Relaxed crystal structures

Li2AuSn (F-43m), relaxed in PBE:
{"group": "F-43m", "cell": {"a": 6.538}, "sites": [["Li", "4a", 0, 0, 0], ["Li", "4c", 0.25, 0.25, 0.25], ["Au", "4b", 0.5, 0.5, 0.5], ["Sn", "4d", 0.75, 0.75, 0.75]]}

KAu4Sn2 (I4/mcm), relaxed in PBE:
{"group": "I4/mcm", "cell": {"a": 9.076, "c": 8.376}, "sites": [["K", "4a", 0, 0, 0.25], ["Au", "16l", 0.1513, 0.6513, 0.1658], ["Sn", "8h", 0.3586, 0.8586, 0]]}

SrAuSn3 (I4mm), relaxed in PBE:
{"group": "I4mm", "cell": {"a": 5.027, "c": 11.351}, "sites": [["Sr", "2a", 0, 0, 0], ["Au", "2a", 0, 0, 0.6372], ["Sn", "2a", 0, 0, 0.3993], ["Sn", "4b", 0, 0.5, 0.2498]]}

KAuSn3 (I4mm), relaxed in PBE:
{"group": "I4mm", "cell": {"a": 4.979, "c": 11.885}, "sites": [["K", "2a", 0, 0, 0], ["Au", "2a", 0, 0, 0.6269], ["Sn", "2a", 0, 0, 0.3951], ["Sn", "4b", 0, 0.5, 0.2427]]}

CsAu4Sn3 (P4/mmm), relaxed in PBE:
{"group": "P4/mmm", "cell": {"a": 4.906, "c": 9.223}, "sites": [["Cs", "1a", 0, 0, 0], ["Au", "4i", 0, 0.5, 0.3334], ["Sn", "1b", 0, 0, 0.5], ["Sn", "2h", 0.5, 0.5, 0.1905]]}

CsAu5Sn4 (P-3m1), relaxed in PBE:
{"group": "P-3m1", "cell": {"a": 4.593, "c": 15.04}, "sites": [["Cs", "1a", 0, 0, 0], ["Au", "1b", 0, 0, 0.5], ["Au", "2c", 0, 0, 0.3116], ["Au", "2d", "1/3", "2/3", 0.2265], ["Sn", "2d", "1/3", "2/3", 0.415], ["Sn", "2d", "1/3", "2/3", 0.808]]}

RbAu5Sn4 (P-3m1), relaxed in PBE:
{"group": "P-3m1", "cell": {"a": 4.594, "c": 14.631}, "sites": [["Rb", "1a", 0, 0, 0], ["Au", "1b", 0, 0, 0.5], ["Au", "2c", 0, 0, 0.3066], ["Au", "2d", "1/3", "2/3", 0.2179], ["Sn", "2d", "1/3", "2/3", 0.4122], ["Sn", "2d", "1/3", "2/3", 0.8151]]}

AuSn (P63/mmc), relaxed in PBE:
{"group": "P6_3/mmc", "cell": {"a": 4.415, "c": 5.662}, "sites": [["Au", "2a", 0, 0, 0], ["Sn", "2c", "1/3", "2/3", 0.25]]}

CsAu4Sn5 (P-6m2), relaxed in PBE:
{"group": "P-6m2", "cell": {"a": 4.372, "c": 17.134}, "sites": [["Cs", "1a", 0, 0, 0], ["Au", "2g", 0, 0, 0.4164], ["Au", "2g", 0, 0, 0.2456], ["Sn", "1d", "1/3", "2/3", 0.5], ["Sn", "2i", "2/3", "1/3", 0.327], ["Sn", "2h", "1/3", "2/3", 0.1755]]}

CsAu5Sn4 (P-3m1), relaxed in PBE:
{"group": "P-3m1", "cell": {"a": 4.579, "c": 15.722}, "sites": [["Cs", "1a", 0, 0, 0], ["Au", "1b", 0, 0, 0.5], ["Au", "2d", "1/3", "2/3", 0.6472], ["Au", "2d", "1/3", "2/3", 0.2332], ["Sn", "2d", "1/3", "2/3", 0.4186], ["Sn", "2d", "1/3", "2/3", 0.8192]]}

CsAu4Sn4 (P3m1), relaxed in PBE:
{"group": "P3m1", "cell": {"a": 4.503, "c": 14.652}, "sites": [["Cs", "1a", 0, 0, 0], ["Sn", "1b", "1/3", "2/3", 0.202], ["Au", "1a", 0, 0, 0.2775], ["Sn", "1c", "2/3", "1/3", 0.3672], ["Au", "1a", 0, 0, 0.4753], ["Sn", "1b", "1/3", "2/3", 0.5617], ["Au", "1a", 0, 0, 0.6688], ["Au", "1b", "1/3", "2/3", 0.7571], ["Sn", "1c", "2/3", "1/3", 0.8014]]}

BaAuSn (Pnma), relaxed in PBE:
{"group": "Pnma", "cell": {"a": 8.385, "b": 5.045, "c": 8.371}, "sites": [["Ba", "4c", 0.0115, 0.25, 0.6937], ["Au", "4c", 0.3103, 0.25, 0.412], ["Sn", "4c", 0.1771, 0.25, 0.0866]]}

CsAu3Sn4 (P-3m1), relaxed in PBE:
{"group": "P-3m1", "cell": {"a": 4.378, "c": 14.227}, "sites": [["Cs", "1a", 0, 0, 0], ["Au", "1b", 0, 0, 0.5], ["Au", "2c", 0, 0, 0.2951], ["Sn", "2d", "1/3", "2/3", 0.3941], ["Sn", "2d", "1/3", "2/3", 0.7887]]}
